Relaxed structures from a DFT study of Sc substituting for Al at the coincidence interface of Al3Sc(111) with Ru(0001)

They can include metastable forms and reference structures, such as a clean host or a free molecule. Learned potentials proposed many of the starting structures, and made any amorphous part.

A periodic cell (Al54Ru52Sc18), relaxed in r2SCAN with the first 25 atoms held:
124
Lattice="8.6688 5.0049 0 -8.6688 5.0049 0 0 0 22.5399" pbc="T T T"
Ru -1.45 5.388 18.533
Ru 0.716 7.213 18.533
Ru -1.947 8.177 18.533
Ru -0.723 2.644 18.589
Ru -3.371 3.463 18.593
Ru 3.981 3.914 18.589
Ru -5.94 4.21 18.589
Ru 1.167 4.574 18.629
Ru 6.015 5.798 18.593
Ru -3.961 6.318 18.629
Ru 3.344 6.512 18.593
Ru 0.113 9.886 18.629
Ru 1.996 1.921 18.665
Al 3.461 2.65 20.705
Al -2.259 2.723 20.696
Al 0.632 2.825 20.705
Al 4.818 5.204 20.696
Al -6.774 5.293 20.705
Al 3.428 7.845 20.696
Al -0.73 5.262 20.84
Al -2.417 7.616 20.84
Al 0.465 7.9 20.84
Sc -3.724 5.145 20.895
Sc 7.648 5.263 20.895
Sc 2.064 5.365 20.895
Al 0.546 1.079 0.64
Al 1.992 3.569 0.637
Al -5.242 6.075 0.641
Al -3.785 3.553 0.667
Sc -0.89 3.556 0.653
Sc 4.854 3.572 0.654
Al -2.325 6.067 0.675
Al 0.542 6.101 0.675
Al 3.448 6.095 0.673
Al 6.3 6.081 0.67
Al -0.922 8.566 0.673
Sc 1.998 8.6 0.653
Al -0.906 1.901 3.023
Sc 1.979 1.894 3.01
Al -5.247 4.399 3.025
Al -2.345 4.397 3.033
Al 0.536 4.399 3.017
Al 3.426 4.394 3.024
Al 6.304 4.391 3.032
Al -3.8 6.904 3.023
Sc -0.908 6.905 3.02
Al 1.982 6.916 3.037
Sc 4.873 6.9 3.031
Al 0.541 9.403 3.019
Al -2.357 2.723 5.391
Al 0.527 2.719 5.385
Al 3.423 2.716 5.381
Al -6.696 5.219 5.395
Sc -3.809 5.216 5.406
Al -0.917 5.225 5.362
Sc 1.973 5.216 5.401
Al 4.872 5.222 5.393
Sc 7.757 5.218 5.39
Al -2.363 7.728 5.381
Al 0.54 7.729 5.384
Al 3.416 7.72 5.391
Sc 4.874 3.521 7.743
Sc -0.912 3.636 7.706
Al 3.414 6.003 7.722
Al 0.468 1.062 7.8
Al -3.811 3.531 7.78
Al 1.983 3.548 7.772
Al -5.26 6.017 7.762
Al 0.551 6.048 7.76
Al -2.402 6.05 7.759
Al 6.334 6.07 7.771
Sc 1.955 8.528 7.763
Al -0.914 8.569 7.756
Al 4.711 6.775 9.88
Sc 2.009 1.869 10.106
Sc -0.924 6.826 10.07
Al 3.662 4.243 10.246
Al 6.47 4.493 10.176
Al 1.976 6.644 10.234
Al 0.453 9.453 10.228
Sc -1.101 2.187 10.288
Al -5.554 4.164 10.307
Al 0.633 4.4 10.264
Al -2.784 4.488 10.262
Al -3.792 6.925 10.257
Ru -7.081 5.362 12.332
Ru -2.429 6.519 12.343
Ru 4.953 6.951 12.321
Ru -0.473 8.432 12.338
Ru -1.131 0.964 12.36
Ru 3.536 2.357 12.353
Ru 0.86 3.043 12.366
Ru -1.734 3.865 12.397
Ru 5.483 4.213 12.394
Ru -4.367 4.68 12.365
Ru 2.803 5.072 12.351
Ru 0.254 5.811 12.35
Ru 2.254 7.743 12.404
Ru -0.663 2.648 14.446
Ru -3.322 3.468 14.431
Ru -1.325 5.394 14.446
Ru 5.989 5.768 14.444
Ru 3.345 6.555 14.435
Ru 0.682 7.319 14.437
Ru -2.015 8.091 14.432
Ru 1.996 1.914 14.457
Ru 3.95 3.867 14.456
Ru -5.965 4.259 14.458
Ru 1.308 4.589 14.45
Ru -8.623 4.991 14.461
Ru -4.014 6.206 14.453
Ru -1.086 1.114 16.514
Ru 3.534 2.335 16.529
Ru 0.871 3.046 16.528
Ru -1.789 3.832 16.51
Ru 5.539 4.253 16.515
Ru -4.428 4.666 16.518
Ru 2.838 5 16.517
Ru -7.083 5.392 16.532
Ru 0.199 5.752 16.483
Ru -2.456 6.58 16.485
Ru 4.891 6.934 16.503
Ru 2.246 7.7 16.513
Ru -0.417 8.456 16.485

A slab (Al53Ru52Sc19), relaxed in r2SCAN with the first 25 atoms held:
124
Lattice="8.6688 5.0049 0 -8.6688 5.0049 0 0 0 33.41" pbc="T T F"
Ru -1.451 5.388 12.631
Ru 0.715 7.212 12.631
Ru -1.948 8.176 12.631
Ru -0.724 2.643 12.686
Ru -3.372 3.462 12.69
Ru 3.98 3.913 12.686
Ru -5.941 4.21 12.686
Ru 1.166 4.573 12.726
Ru 6.014 5.797 12.69
Ru -3.962 6.317 12.726
Ru 3.343 6.512 12.69
Ru 0.112 9.886 12.726
Ru 1.995 1.92 12.762
Al 3.46 2.649 14.802
Al -2.259 2.723 14.794
Al 0.631 2.825 14.802
Al 4.817 5.203 14.794
Al -6.775 5.292 14.802
Al 3.427 7.845 14.794
Al -0.731 5.261 14.937
Al -2.418 7.616 14.937
Al 0.465 7.899 14.937
Sc -3.725 5.145 14.993
Sc 7.647 5.262 14.993
Sc 2.063 5.365 14.993
Ru -1.111 1.146 6.503
Ru 3.547 2.308 6.502
Ru 0.882 3.063 6.501
Ru -1.789 3.835 6.504
Ru 5.547 4.231 6.504
Ru -4.45 4.615 6.504
Ru 2.883 4.991 6.504
Ru -7.11 5.382 6.5
Ru 0.206 5.763 6.5
Ru -2.447 6.547 6.5
Ru 4.885 6.921 6.505
Ru 2.226 7.691 6.505
Ru -0.44 8.453 6.5
Ru 1.996 1.917 8.514
Ru -0.673 2.674 8.518
Ru -3.346 3.463 8.523
Ru 3.986 3.849 8.519
Ru -5.994 4.233 8.517
Ru 1.317 4.597 8.515
Ru -1.354 5.377 8.508
Ru 6.005 5.769 8.523
Ru -4.012 6.169 8.516
Ru 3.327 6.527 8.523
Ru 0.674 7.295 8.507
Ru -2.001 8.094 8.507
Ru 0.013 9.999 8.514
Ru -1.085 1.122 10.612
Ru 3.532 2.323 10.617
Ru 0.874 3.05 10.616
Ru -1.798 3.832 10.609
Ru 5.548 4.246 10.609
Ru -4.445 4.656 10.614
Ru 2.841 4.984 10.613
Ru -7.094 5.389 10.616
Ru 0.192 5.745 10.581
Ru -2.46 6.573 10.581
Ru 4.883 6.925 10.595
Ru 2.233 7.689 10.608
Ru -0.419 8.456 10.58
Al 0.55 1.097 17.282
Al -3.779 3.57 17.309
Sc -0.882 3.573 17.3
Al 1.998 3.586 17.282
Sc 4.859 3.589 17.294
Al -5.237 6.094 17.284
Al -2.321 6.083 17.319
Al 0.547 6.118 17.317
Al 3.453 6.114 17.308
Al 6.305 6.101 17.308
Al -0.917 8.582 17.319
Sc 2.002 8.619 17.294
Sc 1.99 1.927 19.648
Al -0.898 1.929 19.671
Al -5.234 4.429 19.672
Al -2.333 4.422 19.689
Al 0.548 4.428 19.669
Al 3.44 4.425 19.667
Al 6.316 4.421 19.677
Al -3.789 6.928 19.669
Sc -0.898 6.928 19.67
Al 1.994 6.944 19.677
Sc 4.883 6.933 19.66
Al 0.548 9.434 19.665
Al -2.341 2.766 22.049
Al 0.542 2.766 22.032
Al 3.433 2.763 22.025
Al -6.679 5.266 22.028
Sc 1.994 5.267 22.035
Al 4.882 5.261 22.027
Sc 7.77 5.261 22.035
Al -2.346 7.762 22.034
Al 0.55 7.767 22.026
Al 3.439 7.772 22.033
Sc -3.793 5.268 22.056
Al -0.902 5.261 22.051
Al 0.523 1.077 24.431
Sc -0.893 3.593 24.404
Al 1.994 3.627 24.43
Sc 4.873 3.603 24.355
Al -5.218 6.088 24.436
Al 0.574 6.086 24.422
Al 3.419 6.093 24.414
Al 6.346 6.084 24.418
Al -0.903 8.623 24.414
Sc 1.983 8.604 24.357
Al -3.781 3.643 24.489
Al -2.379 6.069 24.493
Sc 1.99 1.931 26.726
Sc 4.864 6.895 26.717
Sc -0.868 6.97 26.718
Al 6.35 4.429 26.849
Al 2.007 6.916 26.85
Al -0.916 1.813 26.863
Al -5.273 4.396 26.901
Al 3.408 4.422 26.867
Al 0.638 4.509 26.87
Al -3.779 6.989 26.9
Al 0.542 9.466 26.868
Sc -2.336 4.428 27.214

A slab (Al53Ru52Sc19), relaxed in r2SCAN with the first 25 atoms held:
124
Lattice="8.6688 5.0049 0 -8.6688 5.0049 0 0 0 33.41" pbc="T T F"
Ru -1.451 5.388 12.631
Ru 0.715 7.212 12.631
Ru -1.948 8.176 12.631
Ru -0.724 2.643 12.686
Ru -3.372 3.462 12.69
Ru 3.98 3.913 12.686
Ru -5.941 4.21 12.686
Ru 1.166 4.573 12.726
Ru 6.014 5.797 12.69
Ru -3.962 6.317 12.726
Ru 3.343 6.512 12.69
Ru 0.112 9.886 12.726
Ru 1.995 1.92 12.762
Al 3.46 2.649 14.802
Al -2.259 2.723 14.794
Al 0.631 2.825 14.802
Al 4.817 5.203 14.794
Al -6.775 5.292 14.802
Al 3.427 7.845 14.794
Al -0.731 5.261 14.937
Al -2.418 7.616 14.937
Al 0.465 7.899 14.937
Sc -3.725 5.145 14.993
Sc 7.647 5.262 14.993
Sc 2.063 5.365 14.993
Sc -2.859 4.962 4.576
Ru -1.131 1.158 6.502
Ru 3.567 2.291 6.48
Ru 0.876 3.062 6.5
Ru -1.717 3.774 6.481
Ru 5.551 4.229 6.502
Ru -4.529 4.595 6.477
Ru 2.881 4.994 6.5
Ru -7.084 5.388 6.498
Ru 0.194 5.751 6.475
Ru -2.44 6.629 6.475
Ru 4.895 6.933 6.48
Ru 2.224 7.697 6.503
Ru -0.447 8.43 6.497
Ru 2.007 1.914 8.513
Ru -3.346 3.459 8.528
Ru 3.987 3.847 8.51
Ru 1.315 4.597 8.507
Ru -1.353 5.38 8.511
Ru 6.002 5.779 8.523
Ru -4.015 6.167 8.522
Ru 3.331 6.528 8.514
Ru 0.665 7.287 8.503
Ru -1.99 8.118 8.544
Ru 0.016 9.996 8.51
Ru -0.658 2.655 8.558
Ru -6.015 4.228 8.555
Ru -1.086 1.114 10.617
Ru 3.534 2.326 10.616
Ru 0.886 3.052 10.617
Ru -1.8 3.834 10.606
Ru 5.539 4.254 10.61
Ru -4.442 4.656 10.612
Ru 2.843 4.984 10.606
Ru -7.098 5.394 10.62
Ru 0.193 5.743 10.581
Ru -2.46 6.57 10.579
Ru 4.882 6.925 10.596
Ru 2.231 7.677 10.607
Ru -0.409 8.456 10.584
Al 0.552 1.095 17.281
Al -3.777 3.568 17.307
Sc -0.881 3.571 17.299
Al 1.998 3.584 17.282
Sc 4.861 3.587 17.292
Al -5.235 6.092 17.286
Al -2.32 6.081 17.318
Al 0.549 6.115 17.318
Al 3.456 6.112 17.306
Al 6.308 6.098 17.31
Al -0.916 8.58 17.317
Sc 2.005 8.617 17.293
Al -0.899 1.931 19.674
Sc 1.989 1.926 19.652
Al -5.235 4.424 19.671
Al -2.332 4.421 19.686
Al 0.545 4.428 19.672
Al 3.437 4.428 19.663
Al 6.316 4.421 19.676
Al -3.786 6.93 19.668
Sc -0.897 6.927 19.667
Al 1.992 6.942 19.676
Sc 4.884 6.931 19.657
Al 0.543 9.434 19.661
Al -2.337 2.767 22.045
Al 0.543 2.764 22.049
Al 3.436 2.77 22.018
Al -6.684 5.258 22.019
Sc -3.797 5.269 22.043
Al -0.9 5.255 22.048
Sc 1.993 5.269 22.037
Al 4.88 5.266 22.029
Sc 7.768 5.261 22.036
Al -2.335 7.759 22.041
Al 0.544 7.764 22.027
Al 3.447 7.763 22.04
Sc 4.88 3.608 24.349
Sc 1.981 8.595 24.347
Al 0.53 1.067 24.415
Al -3.802 3.631 24.44
Al 2.005 3.627 24.416
Al -5.239 6.1 24.404
Al -2.381 6.091 24.447
Al 0.546 6.087 24.43
Al 6.335 6.104 24.429
Sc -0.91 3.603 24.453
Al 3.409 6.084 24.453
Al -0.899 8.637 24.455
Sc 2.009 1.921 26.707
Sc -0.902 6.88 26.746
Sc 4.928 6.968 26.744
Al -0.837 1.748 26.783
Al -5.269 4.45 26.83
Al 0.734 4.47 26.788
Al -3.82 6.958 26.834
Al 3.469 4.449 26.886
Al 6.349 4.402 26.913
Al 2.029 6.932 26.912
Al 0.549 9.4 26.891

A slab (Al53Ru52Sc19), relaxed in r2SCAN with the first 25 atoms held:
124
Lattice="8.6688 5.0049 0 -8.6688 5.0049 0 0 0 33.41" pbc="T T F"
Ru -1.451 5.388 12.631
Ru 0.715 7.212 12.631
Ru -1.948 8.176 12.631
Ru -0.724 2.643 12.686
Ru -3.372 3.462 12.69
Ru 3.98 3.913 12.686
Ru -5.941 4.21 12.686
Ru 1.166 4.573 12.726
Ru 6.014 5.797 12.69
Ru -3.962 6.317 12.726
Ru 3.343 6.512 12.69
Ru 0.112 9.886 12.726
Ru 1.995 1.92 12.762
Al 3.46 2.649 14.802
Al -2.259 2.723 14.794
Al 0.631 2.825 14.802
Al 4.817 5.203 14.794
Al -6.775 5.292 14.802
Al 3.427 7.845 14.794
Al -0.731 5.261 14.937
Al -2.418 7.616 14.937
Al 0.465 7.899 14.937
Sc -3.725 5.145 14.993
Sc 7.647 5.262 14.993
Sc 2.063 5.365 14.993
Ru -1.111 1.146 6.503
Ru 3.548 2.308 6.502
Ru 0.882 3.063 6.501
Ru -1.789 3.835 6.504
Ru 5.547 4.231 6.504
Ru -4.45 4.615 6.504
Ru 2.884 4.992 6.504
Ru -7.11 5.383 6.501
Ru 0.206 5.763 6.5
Ru -2.446 6.548 6.5
Ru 4.885 6.921 6.505
Ru 2.226 7.692 6.505
Ru -0.44 8.453 6.5
Ru 1.996 1.917 8.514
Ru -0.673 2.674 8.518
Ru -3.346 3.463 8.524
Ru 3.986 3.85 8.519
Ru -5.994 4.233 8.518
Ru 1.317 4.597 8.515
Ru -1.354 5.377 8.508
Ru 6.005 5.769 8.523
Ru -4.012 6.169 8.516
Ru 3.328 6.527 8.523
Ru 0.674 7.295 8.507
Ru -2.001 8.094 8.507
Ru 0.014 9.999 8.515
Ru -1.085 1.122 10.613
Ru 3.532 2.323 10.617
Ru 0.874 3.05 10.616
Ru -1.797 3.832 10.608
Ru 5.548 4.246 10.609
Ru -4.445 4.657 10.614
Ru 2.841 4.984 10.613
Ru -7.094 5.389 10.616
Ru 0.193 5.745 10.581
Ru -2.46 6.573 10.581
Ru 4.883 6.925 10.595
Ru 2.233 7.689 10.608
Ru -0.419 8.456 10.58
Al 0.551 1.097 17.283
Al -3.778 3.566 17.305
Sc -0.881 3.572 17.294
Al 1.999 3.586 17.285
Sc 4.859 3.588 17.297
Al -5.238 6.095 17.283
Al -2.317 6.084 17.316
Al 0.55 6.118 17.318
Al 3.453 6.112 17.308
Al 6.307 6.098 17.309
Al -0.916 8.583 17.319
Sc 2.003 8.62 17.296
Al -0.894 1.929 19.671
Sc 1.989 1.928 19.654
Al -5.239 4.428 19.67
Al -2.325 4.418 19.667
Al 0.551 4.427 19.669
Al 3.437 4.423 19.674
Al 6.319 4.424 19.676
Al -3.791 6.933 19.666
Sc -0.897 6.932 19.667
Al 1.992 6.94 19.675
Sc 4.881 6.928 19.659
Al 0.548 9.437 19.671
Al -2.329 2.757 22.037
Sc -3.757 5.247 22.003
Al -0.886 5.255 22.04
Sc 1.993 5.271 22.047
Al 4.879 5.263 22.029
Sc 7.765 5.263 22.045
Al -2.348 7.765 22.031
Al 0.55 7.771 22.026
Al 3.434 7.774 22.03
Al 0.55 2.759 22.051
Al 3.434 2.754 22.057
Al -6.673 5.27 22.061
Al -3.791 3.579 24.397
Sc -0.913 3.605 24.404
Sc 4.914 3.654 24.374
Al -2.329 6.115 24.4
Al 0.561 6.068 24.443
Al 3.401 6.081 24.441
Al 6.357 6.103 24.44
Sc 1.957 8.546 24.375
Al -0.901 8.641 24.435
Al 0.512 1.088 24.493
Al 1.98 3.631 24.492
Sc -5.202 6.082 24.581
Sc 4.857 6.93 26.721
Sc -0.904 6.964 26.721
Al -0.959 1.894 26.913
Sc 1.915 1.976 26.921
Al 3.39 4.436 26.894
Al -2.434 4.486 26.884
Al 0.55 4.507 26.914
Al 6.34 4.453 26.895
Al 1.982 6.914 26.896
Al 0.521 9.478 26.899
Al -5.254 4.386 26.981
Al -3.756 6.978 26.976
